Relaxed surfaces of CsSi7Ni7Cl14Y14 (P-6)

Miller indices refer to the conventional cell with roughly a = 10.4 Å, c = 12.2 Å. A slab's termination, or an adsorbate's site, needn't be the most stable one. Unless it was free, the lattice is the bulk crystal's, which may come from another functional.

A (0001) slab (28 Cl, 2 Cs, 14 Ni, 14 Si and 28 Y atoms), relaxed in r2SCAN+rVV10:
86
Lattice="10.4902 0 0 0 18.1695 0 0 0 28.6358" pbc="T T F"
Cs 10.476 18.161 8.307
Cl 4.471 0.847 10.81
Cl 0.74 2.124 10.764
Cl 7.508 3.413 10.804
Cl 3.743 4.728 10.813
Cl 0.006 6.028 10.805
Cl 6.749 7.34 10.809
Cl 3.001 8.653 10.808
Cl 9.745 9.964 10.806
Cl 5.999 11.27 10.811
Cl 2.248 12.578 10.811
Cl 9.002 13.894 10.803
Cl 5.24 15.169 10.814
Cl 1.48 16.465 10.766
Cl 8.256 17.74 10.766
Y 2.26 0.433 12.548
Y 8.982 1.731 12.543
Y 5.244 3.015 12.502
Y 1.504 4.326 12.503
Y 8.245 5.61 12.477
Y 4.498 6.915 12.471
Y 0.75 8.217 12.464
Y 7.493 9.522 12.465
Y 3.748 10.823 12.471
Y 0.002 12.127 12.481
Y 6.744 13.427 12.488
Y 3.006 14.711 12.514
Y 9.737 16.002 12.544
Y 5.977 17.305 12.526
Si 0.001 0 14.344
Ni 4.494 0.865 14.339
Si 6.74 1.296 14.34
Ni 0.751 2.164 14.314
Si 2.998 2.601 14.336
Ni 7.495 3.459 14.325
Si 9.746 3.894 14.322
Ni 3.748 4.761 14.316
Si 5.999 5.189 14.306
Ni 0 6.057 14.307
Si 2.245 6.493 14.302
Ni 6.744 7.353 14.318
Si 8.99 7.783 14.289
Ni 2.997 8.653 14.316
Si 5.246 9.085 14.292
Ni 9.739 9.95 14.297
Si 1.495 10.38 14.296
Ni 5.996 11.249 14.321
Si 8.243 11.685 14.3
Ni 2.25 12.544 14.311
Si 4.501 12.979 14.314
Ni 8.993 13.846 14.32
Si 0.754 14.273 14.33
Ni 5.246 15.142 14.329
Si 7.49 15.577 14.334
Ni 1.499 16.438 14.318
Si 3.745 16.868 14.347
Ni 8.242 17.738 14.32
Y 1.499 4.342 16.148
Y 8.251 5.626 16.122
Y 4.492 6.918 16.092
Y 0.732 8.22 16.11
Y 7.505 9.517 16.087
Y 3.737 10.815 16.093
Y -0.001 12.1 16.134
Y 6.749 13.411 16.132
Y 2.248 0.437 16.171
Y 8.993 1.739 16.165
Y 5.247 3.042 16.155
Y 3 14.695 16.159
Y 9.743 15.999 16.165
Y 5.995 17.302 16.171
Cl 4.5 0.879 17.83
Cl 0.754 2.185 17.825
Cl 7.493 3.494 17.825
Cl 3.757 4.81 17.833
Cl 10.485 6.084 17.822
Cl 9.716 9.932 17.826
Cl 2.263 12.497 17.831
Cl 8.988 13.813 17.823
Cl 5.251 15.113 17.831
Cl 1.504 16.425 17.827
Cl 8.246 17.738 17.828
Cl 6.726 7.381 17.87
Cl 3.011 8.655 17.87
Cl 5.985 11.209 17.872
Cs 5.231 9.076 20.328

A (11-21) slab (42 Cl, 3 Cs, 21 Ni, 21 Si and 42 Y atoms), relaxed in r2SCAN+rVV10 with the first 74 atoms held:
129
Lattice="16.1322 0 0 5.9002 15.0145 0 0 0 33.5948" pbc="T T F"
Cl 10.803 3.189 13.012
Si 14.935 3.903 13.01
Y 15.361 6.803 13.038
Cl 15.66 9.63 12.992
Y 7.711 11 12.98
Ni 8.119 13.908 13.007
Ni 15.914 1.949 13.693
Cl 8.357 6.214 13.691
Si 12.506 6.955 13.686
Y 12.921 9.853 13.711
Cl 13.216 12.671 13.693
Y 21.418 14.069 13.681
Cl 4.898 0.734 14.392
Y 13.058 2.106 14.359
Ni 13.476 4.999 14.385
Cl 5.949 9.27 14.384
Si 10.073 9.999 14.377
Y 10.486 12.891 14.416
Cs 5.9 4.021 14.726
Y 10.653 5.157 15.043
Y 2.127 0.923 15.101
Cl 2.474 3.771 15.075
Ni 11.045 8.048 15.069
Cl 19.641 12.342 15.053
Si 7.636 13.047 15.073
Y 8.206 8.221 15.736
Cl 11.306 0.376 15.76
Si 15.425 1.097 15.758
Y 15.833 3.996 15.796
Cl 16.134 6.822 15.773
Ni 8.609 11.097 15.761
Cl 8.84 3.421 16.434
Y 5.75 11.248 16.415
Ni 6.171 14.153 16.445
Si 12.991 4.139 16.455
Y 13.394 7.026 16.463
Cl 13.725 9.873 16.471
Ni 13.966 2.189 17.137
Cl 6.417 6.458 17.117
Si 10.556 7.193 17.137
Cl 11.279 12.902 17.145
Y 19.457 14.308 17.097
Y 10.947 10.09 17.156
Cl 2.939 0.96 17.814
Y 11.122 2.331 17.802
Ni 11.53 5.239 17.829
Cl 3.982 9.534 17.834
Si 8.114 10.248 17.832
Y 8.539 13.149 17.86
Y 16.331 1.184 18.533
Cl 16.627 4.001 18.515
Y 8.696 5.399 18.503
Ni 9.093 8.294 18.515
Cl 17.668 12.559 18.513
Si 5.685 13.3 18.508
Cl 9.359 0.6 19.206
Si 13.484 1.33 19.199
Y 13.896 4.221 19.238
Cl 14.208 7.079 19.214
Y 6.237 8.451 19.181
Ni 6.655 11.345 19.207
Cs 15.211 10.366 19.548
Cl 6.919 3.673 19.875
Si 11.047 4.377 19.895
Y 11.438 7.268 19.923
Cl 11.785 10.116 19.897
Y 19.964 11.502 19.865
Ni 20.356 14.393 19.891
Ni 12.019 2.427 20.583
Cl 4.485 6.721 20.582
Si 8.603 7.442 20.58
Y 9.011 10.341 20.618
Cl 9.312 13.167 20.595
Y 17.517 14.566 20.558
Cl 7.594 11.94 8.337
Cl 21.076 14.822 9.185
Cl 12.956 3.035 9.753
Y 9.525 10.729 9.765
Y 7.064 13.661 10.364
Cl 10.211 5.79 10.563
Si 12.025 9.81 10.795
Cl 6.605 0.267 10.865
Cl 7.828 8.985 10.921
Y 14.865 1.709 11.069
Y 12.27 12.62 11.166
Y 12.511 4.931 11.616
Si 9.531 12.829 11.613
Cl 4.229 3.363 11.749
Ni 12.929 7.901 11.687
Cl 5.335 11.981 11.657
Y 4.086 0.644 11.812
Cs 18.072 11.624 12.025
Cl 17.897 6.401 12.226
Y 10.177 7.939 12.199
Si 1.235 0.853 12.265
Ni 10.536 10.856 12.328
Cl 13.132 0.003 12.35
Y 1.627 3.713 12.5
Cl 1.015 1.196 21.203
Y 9.214 2.605 21.23
Ni 9.57 5.467 21.298
Cl 18.156 9.772 21.32
Si 6.177 10.493 21.258
Y 6.622 13.398 21.284
Cl 15.91 12.666 21.843
Y 6.749 5.674 21.912
Si 19.931 13.55 21.91
Y 14.422 1.463 22.039
Cl 14.656 4.288 21.984
Ni 7.125 8.52 21.993
Y 11.904 4.46 22.64
Y 4.329 8.766 22.649
Ni 4.712 11.596 22.639
Si 11.559 1.553 22.663
Cl 12.225 7.295 22.699
Ni 18.502 14.655 23.241
Si 9.073 4.614 23.339
Y 9.453 7.512 23.335
Y 18.103 11.899 23.263
Cl 9.775 10.312 23.403
Ni 10.109 2.745 23.824
Y 6.99 10.561 24.028
Cl 7.389 13.33 24.04
Si 6.621 7.668 24.056
Cl 15.5 1.266 24.535
Ni 7.653 5.787 24.523
Y 20.783 13.672 24.594
Si 20.257 10.85 24.784
Ni 5.183 8.93 25.185

A (11-20) slab (42 Cl, 3 Cs, 21 Ni, 21 Si and 42 Y atoms), relaxed in r2SCAN+rVV10 with the first 73 atoms held:
129
Lattice="12.2558 0 0 0 18.1695 0 0 0 33.6036" pbc="T T F"
Cl 2.595 1.722 12.666
Ni 6.128 1.733 12.674
Cl 9.661 1.722 12.666
Si 6.128 7.789 12.666
Y 4.302 13.832 12.68
Y 7.954 13.832 12.68
Cl 2.62 5.636 13.435
Ni 6.128 5.627 13.427
Cl 9.636 5.636 13.435
Si 6.128 11.675 13.419
Y 4.323 17.734 13.433
Y 7.932 17.734 13.433
Y 4.302 3.471 14.18
Y 7.954 3.471 14.18
Cl 2.595 9.514 14.184
Ni 6.128 9.515 14.171
Cl 9.661 9.514 14.184
Si 6.128 15.566 14.175
Si 6.128 1.305 14.92
Y 4.323 7.347 14.915
Y 7.932 7.347 14.915
Cl 2.62 13.395 14.927
Ni 6.128 13.407 14.923
Cl 9.636 13.395 14.927
Si 6.128 5.189 15.679
Y 4.323 11.257 15.669
Y 7.932 11.257 15.669
Cl 2.62 17.308 15.655
Ni 6.128 17.305 15.668
Cl 9.636 17.308 15.655
Cl 2.626 3.028 16.421
Ni 6.128 3.028 16.421
Cl 9.63 3.028 16.421
Cs 0 9.085 16.421
Si 6.128 9.085 16.421
Y 4.292 15.141 16.421
Y 7.963 15.141 16.421
Y 4.302 0.866 17.158
Y 7.954 0.866 17.158
Cl 2.595 6.933 17.168
Ni 6.128 6.921 17.173
Cl 9.661 6.933 17.168
Si 6.128 12.984 17.176
Y 4.302 4.748 17.925
Y 7.954 4.748 17.925
Cl 2.595 10.807 17.911
Ni 6.128 10.818 17.919
Cl 9.661 10.807 17.911
Si 6.128 16.874 17.911
Si 6.128 2.59 18.664
Y 4.323 8.649 18.678
Y 7.932 8.649 18.678
Cl 2.62 14.721 18.68
Ni 6.128 14.712 18.672
Cl 9.636 14.721 18.68
Cl 2.595 0.429 19.429
Ni 6.128 0.431 19.416
Cl 9.661 0.429 19.429
Si 6.128 6.481 19.42
Y 4.302 12.556 19.425
Y 7.954 12.556 19.425
Cl 2.62 4.31 20.172
Ni 6.128 4.322 20.168
Cl 9.636 4.31 20.172
Si 6.128 10.39 20.165
Y 4.323 16.432 20.16
Y 7.932 16.432 20.16
Y 4.323 2.173 20.914
Y 7.932 2.173 20.914
Cl 2.62 8.223 20.9
Ni 6.128 8.221 20.913
Cl 9.636 8.223 20.9
Si 6.128 14.274 20.924
Cl 2.89 14.692 8.247
Cl 9.366 14.692 8.247
Cl 2.784 0.409 9.098
Cl 9.472 0.409 9.098
Y 4.301 12.601 9.187
Y 7.955 12.601 9.187
Si 6.128 10.437 9.525
Cl 2.903 4.304 9.738
Cl 9.353 4.304 9.738
Y 4.215 16.396 9.888
Y 8.041 16.396 9.888
Si 6.128 14.329 10.427
Ni 6.128 8.351 10.48
Y 4.264 2.166 10.574
Y 7.992 2.166 10.574
Cl 2.565 8.135 10.792
Cl 9.691 8.135 10.792
Si 6.128 0.023 11.127
Cs 0 0.083 11.063
Y 4.255 6.116 11.217
Y 8.001 6.116 11.217
Cl 2.551 12.11 11.173
Ni 6.128 12.135 11.194
Cl 9.705 12.11 11.173
Y 4.285 9.928 11.844
Y 7.971 9.928 11.844
Si 6.128 3.918 11.901
Ni 6.128 16.034 11.938
Cl 2.499 16.01 11.96
Cl 9.757 16.01 11.96
Cs 0 17.947 21.454
Y 4.346 6.05 21.632
Y 7.91 6.05 21.632
Si 6.128 18.142 21.608
Ni 6.128 12.108 21.713
Cl 2.63 12.12 21.751
Cl 9.626 12.12 21.751
Si 6.128 3.859 22.437
Y 4.345 9.971 22.39
Y 7.911 9.971 22.39
Ni 6.128 16.016 22.42
Cl 2.624 15.965 22.471
Cl 9.632 15.965 22.471
Cl 2.552 1.437 22.968
Cl 9.704 1.437 22.968
Ni 6.128 1.689 23.061
Si 6.128 7.787 23.145
Y 4.388 13.875 23.183
Y 7.868 13.875 23.183
Ni 6.128 5.669 23.693
Y 4.406 17.801 23.804
Y 7.85 17.801 23.804
Si 6.128 11.681 23.969
Ni 6.128 9.541 24.453
Si 6.128 15.728 24.752
Ni 6.128 13.542 25.19

A (10-10) slab (28 Cl, 2 Cs, 14 Ni, 14 Si and 28 Y atoms), relaxed in r2SCAN+rVV10 with the first 43 atoms held:
86
Lattice="10.4902 0 0 0 12.2558 0 0 0 34.537" pbc="T T F"
Si 2.243 6.128 12.932
Cl 0 2.626 13.37
Ni 0 6.128 13.37
Cl 0 9.63 13.37
Y 8.249 4.302 13.812
Y 8.249 7.954 13.812
Si 6 6.128 14.241
Cl 3.751 2.62 14.651
Ni 3.748 6.128 14.663
Cl 3.751 9.636 14.651
Y 1.504 4.302 15.089
Y 1.504 7.954 15.089
Si 9.748 6.128 15.531
Cl 7.504 2.62 15.978
Ni 7.496 6.128 15.968
Cl 7.504 9.636 15.978
Y 5.245 4.292 16.398
Y 5.245 7.963 16.398
Si 2.999 6.128 16.822
Cl 0.747 2.595 17.275
Ni 0.752 6.128 17.262
Cl 0.747 9.661 17.275
Y 8.984 4.323 17.689
Y 8.984 7.932 17.689
Si 6.735 6.128 18.13
Cl 4.479 2.62 18.565
Ni 4.492 6.128 18.562
Cl 4.479 9.636 18.565
Y 2.257 4.323 18.991
Y 2.257 7.932 18.991
Cs 0 0 19.426
Si 0 6.128 19.426
Cl 8.254 2.595 19.855
Ni 8.24 6.128 19.857
Cl 8.254 9.661 19.855
Y 5.982 4.302 20.292
Y 5.982 7.954 20.292
Si 3.745 6.128 20.731
Cl 1.49 2.595 21.149
Cl 1.49 9.661 21.149
Ni 1.498 6.128 21.159
Y 9.738 4.323 21.599
Y 9.738 7.932 21.599
Cl 5.951 2.868 8.255
Cl 5.951 9.388 8.255
Y 3.73 4.317 8.915
Si 1.533 6.128 8.922
Y 3.73 7.939 8.915
Ni 9.82 6.128 9.555
Cl 9.567 2.521 9.81
Cl 9.567 9.735 9.81
Cs 7.209 0 9.913
Y 7.567 4.337 9.941
Y 7.567 7.919 9.941
Si 5.299 6.128 10.362
Cl 3.003 2.518 10.778
Ni 3.025 6.128 10.803
Cl 3.003 9.738 10.778
Y 0.746 4.283 11.159
Y 0.746 7.973 11.159
Si 8.997 6.128 11.665
Cl 6.725 2.635 12.081
Ni 6.771 6.128 12.083
Cl 6.725 9.621 12.081
Y 4.49 4.307 12.545
Y 4.49 7.948 12.545
Si 7.493 6.128 22.003
Cl 5.29 2.643 22.501
Ni 5.242 6.128 22.491
Cl 5.29 9.613 22.501
Y 3.035 4.263 22.966
Y 3.035 7.993 22.966
Si 0.75 6.128 23.267
Ni 9.001 6.128 23.746
Cl 8.961 2.658 23.773
Cl 8.961 9.598 23.773
Y 6.787 4.39 24.208
Y 6.787 7.865 24.208
Si 4.474 6.128 24.688
Cl 1.965 2.553 24.798
Cl 1.965 9.703 24.798
Ni 2.233 6.128 24.944
Y 0.075 4.367 25.364
Y 0.075 7.889 25.364
Si 8.401 6.128 26.013
Ni 6.174 6.128 26.148

A (0001) slab (14 Cl, 1 Cs, 7 Ni, 7 Si and 14 Y atoms), relaxed in r2SCAN+rVV10 with the first 28 atoms held:
43
Lattice="10.4902 0 0 -5.2451 9.0847 0 0 0 26.0409" pbc="T T F"
Cl 4.479 0.862 10.81
Cl 0.747 2.151 10.785
Cl 7.504 3.449 10.81
Cl 3.751 4.775 10.81
Cl 0 6.056 10.816
Cl -3.755 7.362 10.785
Cl 3.008 8.656 10.785
Y 2.257 0.435 12.513
Y 8.984 1.737 12.513
Y 5.245 3.028 12.482
Y 1.504 4.337 12.492
Y -2.241 5.614 12.492
Y 4.493 6.912 12.513
Y 0.737 8.219 12.492
Si 0 0 14.318
Ni 4.492 0.864 14.318
Si 6.735 1.296 14.318
Ni 0.752 2.164 14.318
Si 2.999 2.604 14.318
Ni 7.496 3.458 14.318
Si -0.742 3.895 14.318
Ni 3.748 4.763 14.318
Si 6 5.185 14.318
Ni 0 6.056 14.318
Si 2.243 6.494 14.318
Ni -3.747 7.352 14.318
Si -1.501 7.78 14.318
Ni 2.995 8.654 14.318
Cs 0 0 8.425
Y 2.247 0.433 16.154
Y 8.991 1.729 16.154
Y 5.245 3.028 16.153
Y 1.5 4.328 16.156
Y -2.247 5.622 16.156
Y 4.497 6.922 16.154
Y 0.747 8.22 16.156
Cl 4.493 0.867 17.803
Cl 0.749 2.164 17.802
Cl 7.493 3.458 17.803
Cl 3.75 4.76 17.803
Cl 0 6.056 17.807
Cl -3.746 7.354 17.802
Cl 2.997 8.651 17.802

A (21-30) slab (56 Cl, 4 Cs, 28 Ni, 28 Si and 56 Y atoms), relaxed in r2SCAN+rVV10 with the first 83 atoms held:
172
Lattice="12.2558 0 0 0 27.7543 0 0 0 31.5705" pbc="T T F"
Cl 2.62 6.237 12.576
Ni 6.128 6.232 12.587
Cl 9.636 6.237 12.576
Si 6.128 18.971 12.749
Y 4.292 3.965 12.918
Y 7.963 3.965 12.918
Cl 2.595 16.704 13.092
Ni 6.128 16.708 13.079
Cl 9.661 16.704 13.092
Si 6.128 1.704 13.252
Y 4.323 14.438 13.4
Y 7.932 14.438 13.4
Cl 2.595 27.182 13.562
Ni 6.128 27.191 13.572
Cl 9.661 27.182 13.562
Si 6.128 12.175 13.742
Y 4.323 24.918 13.908
Y 7.932 24.918 13.908
Cl 2.626 9.912 14.063
Ni 6.128 9.912 14.063
Cl 9.63 9.912 14.063
Si 6.128 22.648 14.227
Y 4.302 7.65 14.378
Y 7.954 7.65 14.378
Cl 2.62 20.374 14.555
Ni 6.128 20.387 14.554
Cl 9.636 20.374 14.555
Si 6.128 5.385 14.709
Y 4.323 18.135 14.88
Y 7.932 18.135 14.88
Ni 6.128 3.118 15.047
Cl 2.62 3.125 15.057
Cl 9.636 3.125 15.057
Cs 0 15.86 15.207
Si 6.128 15.86 15.207
Y 4.302 0.858 15.38
Y 7.954 0.858 15.38
Cl 2.595 13.606 15.534
Ni 6.128 13.593 15.537
Cl 9.661 13.606 15.534
Si 6.128 26.346 15.697
Y 4.302 11.316 15.865
Y 7.954 11.316 15.865
Cl 2.62 24.079 16.01
Ni 6.128 24.074 16.021
Cl 9.636 24.079 16.01
Si 6.128 9.058 16.182
Y 4.292 21.807 16.352
Y 7.963 21.807 16.352
Cl 2.595 6.791 16.526
Ni 6.128 6.796 16.513
Cl 9.661 6.791 16.526
Si 6.128 19.546 16.686
Y 4.323 4.526 16.834
Y 7.932 4.526 16.834
Cl 2.595 17.27 16.996
Ni 6.128 17.279 17.006
Cl 9.661 17.27 16.996
Si 6.128 2.263 17.176
Y 4.323 15.006 17.342
Y 7.932 15.006 17.342
Cl 2.626 0 17.497
Ni 6.128 0 17.497
Cl 9.63 0 17.497
Si 6.128 12.736 17.661
Y 4.302 25.492 17.812
Y 7.954 25.492 17.812
Cl 2.62 10.462 17.989
Ni 6.128 10.475 17.987
Cl 9.636 10.462 17.989
Si 6.128 23.227 18.143
Y 4.323 8.223 18.314
Y 7.932 8.223 18.314
Cl 2.62 20.967 18.491
Ni 6.128 20.96 18.481
Cl 9.636 20.967 18.491
Cs 0 5.947 18.641
Si 6.128 5.947 18.641
Y 4.302 18.7 18.813
Y 7.954 18.7 18.813
Cl 2.595 3.694 18.968
Ni 6.128 3.68 18.971
Cl 9.661 3.694 18.968
Cl 2.928 22.919 8.227
Cl 9.328 22.919 8.227
Si 6.128 18.493 8.698
Y 4.308 20.685 8.788
Y 7.948 20.685 8.788
Ni 6.128 16.263 9.257
Cl 2.586 15.961 9.455
Cl 9.67 15.961 9.455
Y 4.368 13.97 9.609
Y 7.888 13.97 9.609
Si 6.128 11.677 9.698
Cl 2.842 26.618 9.74
Cl 9.413 26.618 9.74
Ni 6.128 9.448 10.243
Y 4.189 24.299 10.186
Y 8.067 24.299 10.186
Si 6.128 22.156 10.335
Cl 2.627 9.16 10.381
Cl 9.629 9.16 10.381
Y 4.368 7.143 10.592
Y 7.888 7.143 10.592
Cl 2.551 19.826 10.638
Cl 9.704 19.826 10.638
Si 6.128 4.845 10.696
Ni 6.128 19.853 10.664
Y 4.28 17.566 10.874
Y 7.976 17.566 10.874
Ni 6.128 2.63 11.212
Si 6.128 15.322 11.322
Cs 0 0.059 11.374
Y 4.333 0.342 11.49
Y 7.923 0.342 11.49
Cl 2.548 2.378 11.462
Cl 9.708 2.378 11.462
Cl 2.644 13.03 11.616
Cl 9.612 13.03 11.616
Ni 6.128 13.051 11.616
Si 6.128 25.798 11.738
Y 4.279 10.759 11.852
Y 7.977 10.759 11.852
Cl 2.525 23.513 12.145
Ni 6.128 23.536 12.128
Cl 9.731 23.513 12.145
Si 6.128 8.508 12.303
Y 4.291 21.245 12.474
Y 7.965 21.245 12.474
Si 6.128 16.436 19.119
Y 4.278 1.435 19.369
Y 7.978 1.435 19.369
Ni 6.128 14.149 19.505
Cl 2.637 14.154 19.521
Cl 9.619 14.154 19.521
Si 6.128 26.902 19.57
Y 4.358 11.899 19.775
Y 7.898 11.899 19.775
Ni 6.128 24.653 19.946
Cl 2.626 24.618 19.976
Cl 9.63 24.618 19.976
Si 6.128 9.578 20.109
Cs 0 22.362 20.136
Cl 2.629 7.157 20.293
Cl 9.627 7.157 20.293
Ni 6.128 7.332 20.382
Y 4.35 22.422 20.359
Y 7.906 22.422 20.359
Si 6.128 20.113 20.55
Y 4.412 5.147 20.702
Y 7.844 5.147 20.702
Ni 6.128 17.864 20.922
Cl 2.641 17.827 20.972
Cl 9.614 17.827 20.972
Cl 2.586 0.296 21.201
Cl 9.67 0.296 21.201
Si 6.128 2.883 21.192
Ni 6.128 0.604 21.302
Y 4.386 15.62 21.273
Y 7.87 15.62 21.273
Si 6.128 13.307 21.645
Y 4.398 26.128 21.638
Y 7.857 26.128 21.638
Ni 6.128 11.102 21.708
Cl 2.545 21.307 22.165
Cl 9.711 21.307 22.165
Si 6.128 23.892 22.215
Ni 6.128 21.596 22.286
Y 4.383 19.334 22.596
Y 7.873 19.334 22.596
Ni 6.128 14.922 23.181
Si 6.128 17.155 23.162

A (21-31) slab (56 Cl, 4 Cs, 28 Ni, 28 Si and 56 Y atoms), relaxed in r2SCAN+rVV10 with the first 89 atoms held:
172
Lattice="16.1322 0 0 0.9211 21.8972 0 0 0 31.9643" pbc="T T F"
Si 14.887 3.482 12.587
Y 3.074 5.877 12.728
Y 12.049 2.809 12.759
Cl 9.309 2.104 12.906
Ni 0.218 5.216 12.905
Cl 7.292 8.328 12.904
Si 9.47 17.025 13.059
Y 6.622 16.369 13.246
Y 13.792 19.411 13.194
Cl 3.882 15.63 13.389
Ni 10.934 18.763 13.371
Cl 1.875 21.88 13.356
Si 3.142 8.686 13.526
Y 16.432 8.038 13.713
Y 7.436 11.087 13.667
Ni 4.602 10.417 13.845
Cl 11.648 13.544 13.847
Cl 13.658 7.296 13.855
Si 12.937 0.328 14.011
Y 1.105 2.735 14.156
Cs 10.232 7.108 14.241
Y 11.003 21.583 14.185
Ni 14.398 2.065 14.319
Cl 5.329 5.204 14.319
Cl 8.263 20.837 14.306
Si 7.529 13.883 14.483
Y 4.695 13.222 14.641
Y 11.832 16.268 14.602
Cl 1.924 12.509 14.81
Ni 8.987 15.615 14.792
Cl 16.035 18.729 14.803
Si 1.197 5.54 14.95
Y 14.496 4.87 15.13
Y 5.479 7.925 15.091
Cl 11.718 4.164 15.263
Ni 2.656 7.27 15.264
Cl 9.715 10.367 15.255
Si 11.907 19.08 15.414
Y 9.057 18.428 15.588
Y 16.218 21.46 15.567
Cl 3.362 2.04 15.72
Cl 6.327 17.687 15.736
Ni 13.372 20.813 15.74
Si 5.577 10.733 15.894
Y 9.895 13.129 16.034
Y 2.738 10.06 16.065
Cl 16.131 9.355 16.212
Ni 7.04 12.467 16.211
Cl 14.113 15.579 16.21
Si 15.37 2.379 16.365
Y 3.56 4.765 16.501
Y 12.522 1.724 16.552
Cl 9.783 0.984 16.696
Ni 0.702 4.117 16.677
Cl 7.775 7.234 16.663
Si 9.963 15.938 16.833
Y 7.121 15.289 17.019
Y 14.258 18.338 16.973
Cl 4.347 14.548 17.162
Ni 11.424 17.668 17.151
Cl 2.337 20.795 17.153
Si 3.626 7.58 17.317
Y 0.771 6.937 17.491
Y 7.927 9.986 17.462
Cs 0.921 14.359 17.547
Cl 14.164 6.191 17.613
Ni 5.088 9.316 17.626
Cl 12.15 12.455 17.626
Si 14.35 21.135 17.789
Y 1.6 1.622 17.909
Y 11.516 20.473 17.947
Ni 14.887 0.969 18.098
Cl 5.803 4.084 18.109
Cl 8.745 19.76 18.116
Si 8.018 12.791 18.256
Y 5.185 12.121 18.436
Y 12.301 15.176 18.398
Cl 2.407 11.415 18.569
Ni 9.477 14.521 18.571
Cl 16.536 17.618 18.562
Si 1.675 4.434 18.72
Y 14.957 3.782 18.894
Y 5.986 6.814 18.873
Cl 12.227 3.041 19.043
Ni 3.14 6.167 19.046
Cl 10.184 9.291 19.026
Si 12.398 17.985 19.2
Y 16.716 20.38 19.34
Y 9.559 17.311 19.371
Cl 2.202 4.424 8.3
Y 2.639 6.927 9.195
Cl 6.988 9.53 9.398
Si 2.584 9.749 9.612
Cl 0.435 1.144 9.834
Cl 13.458 8.235 10.046
Y 6.87 12.131 10.026
Y 16.003 9.092 10.191
Ni 4.067 11.411 10.165
Cl 11.352 14.734 10.311
Y 0.82 3.76 10.537
Cl 4.892 6.256 10.505
Si 6.95 14.977 10.598
Cs 3.061 19.992 10.854
Y 4.203 14.179 10.994
Y 11.284 17.331 10.955
Ni 8.433 16.641 11.107
Si 0.692 6.585 11.169
Y 5.011 9.015 11.219
Cl 1.588 13.72 11.312
Cl 15.819 19.86 11.327
Y 14.03 6.02 11.492
Ni 2.158 8.356 11.505
Cl 9.193 11.518 11.488
Si 11.415 20.151 11.547
Cl 11.462 5.179 11.554
Y 14.762 0.638 11.832
Y 8.65 19.436 11.925
Cl 2.976 3.085 11.991
Ni 12.862 21.842 12.043
Y 2.2 11.2 12.222
Si 5.081 11.799 12.157
Y 9.395 14.234 12.154
Cl 5.976 18.926 12.203
Ni 6.533 13.551 12.438
Cl 13.586 16.715 12.436
Cl 15.57 10.491 12.453
Cl 3.838 0.963 19.549
Ni 13.855 19.71 19.507
Cl 6.823 16.569 19.55
Si 6.059 9.632 19.658
Y 3.202 8.99 19.84
Y 10.338 12.043 19.802
Cl 14.663 14.688 19.838
Cl 0.488 8.243 19.941
Ni 7.554 11.366 20.028
Si 15.844 1.317 20.096
Y 13.008 0.627 20.405
Y 4.007 3.665 20.351
Ni 1.184 3.02 20.453
Cl 8.233 6.164 20.503
Cl 11.22 21.797 20.474
Si 10.481 14.876 20.616
Cs 7.833 21.884 20.58
Y 14.642 17.262 20.714
Cl 2.97 19.953 20.695
Y 7.648 14.134 20.778
Ni 11.915 16.602 20.877
Si 4.094 6.505 21.039
Cl 4.902 13.425 20.991
Y 8.353 8.874 21.249
Y 1.244 5.82 21.338
Cl 14.679 5.086 21.397
Ni 5.568 8.21 21.393
Y 1.909 0.558 21.634
Cl 9.31 18.965 21.648
Si 14.826 19.979 21.637
Cl 6.427 3.163 21.652
Y 12.019 19.275 21.653
Ni 16.231 21.77 21.752
Si 8.539 11.664 22.082
Ni 9.911 13.389 22.147
Y 5.712 10.945 22.206
Cl 2.983 10.308 22.369
Y 15.432 2.645 22.539
Y 6.341 5.743 22.534
Cl 12.787 2.2 22.635
Si 2.123 3.257 22.623
Ni 3.551 5.046 22.694
Cl 1.037 7.429 23.538
Y 3.683 7.819 23.479
Si 6.488 8.394 23.544
Ni 7.881 10.141 23.566
